Relaxed structures: Cr3Si on GaSb(001)

The contact is strained to fit the semiconductor's face, in one or more orientations, and the learned potential PET-MAD chose the terminations. DFT then relaxed each cell, with the semiconductor's middle held.

A periodic cell with two interfaces (Cr36Ga14Sb16Si12), relaxed in r2SCAN:
78
Lattice="4.3361 4.3361 0 -4.3361 4.3361 0 0.0017 -0.0047 37.4984" pbc="T T T"
Ga -2.168 2.168 0.766
Ga 2.168 2.168 0.766
Sb -2.168 4.336 2.3
Sb 2.168 4.336 2.3
Ga 0 0 3.833
Ga 0 4.336 3.833
Sb 0 2.168 5.366
Sb 0 6.504 5.366
Ga -2.168 2.167 6.889
Ga 2.168 2.167 6.889
Sb -2.103 4.335 8.424
Sb 2.099 4.335 8.425
Ga 4.334 4.335 9.804
Ga -0.002 4.335 10.09
Sb 0.001 1.98 11.553
Sb 0.002 6.689 11.552
Cr 0.001 4.334 12.718
Si -2.191 4.334 13.751
Si 2.194 4.334 13.751
Cr -1.123 2.18 13.903
Cr 1.126 2.18 13.901
Cr -1.123 6.489 13.902
Cr 1.126 6.489 13.9
Cr -4.334 4.334 14.85
Cr 0.002 4.334 14.92
Si 0.002 2.15 16.108
Cr -2.152 3.281 16.102
Cr 2.155 3.281 16.102
Cr -2.152 5.387 16.102
Cr 2.155 5.387 16.102
Si 0.002 6.518 16.107
Cr 0.002 -0.002 17.186
Cr 0.002 4.334 17.243
Cr -1.068 2.169 18.379
Cr 1.072 2.169 18.379
Si -2.176 4.334 18.374
Si 2.179 4.334 18.374
Cr -1.068 6.499 18.379
Cr 1.072 6.499 18.379
Cr 0.002 -0.002 19.516
Cr 0.001 4.334 19.516
Si 0.001 2.157 20.657
Cr -2.164 3.264 20.653
Cr 2.167 3.264 20.653
Cr -2.164 5.404 20.653
Cr 2.167 5.404 20.653
Si 0.001 6.511 20.657
Cr 0.001 -0.002 21.845
Cr 0.001 4.334 21.789
Cr -1.052 2.18 22.929
Cr 1.055 2.18 22.929
Si -2.183 4.334 22.924
Si 2.186 4.334 22.923
Cr -1.052 6.488 22.929
Cr 1.055 6.488 22.929
Cr 0.001 4.334 24.111
Cr 0.001 -0.002 24.182
Cr -2.153 3.209 25.128
Cr 2.156 3.209 25.127
Cr -2.153 5.458 25.131
Cr 2.156 5.458 25.131
Si 0.001 2.142 25.28
Si 0.002 6.526 25.28
Cr 0.001 4.335 26.313
Sb -2.353 4.331 27.478
Sb 2.356 4.331 27.478
Ga 0.001 4.331 28.939
Ga 0.001 8.667 29.224
Sb 0.002 2.23 30.601
Sb 0.002 6.432 30.602
Ga -2.166 2.163 32.133
Ga -2.166 6.499 32.133
Sb -2.166 4.331 33.666
Sb 2.17 4.331 33.666
Ga 0.002 -0.005 35.199
Ga 0.002 4.331 35.199
Sb 0.002 2.163 36.732
Sb 0.002 6.499 36.732
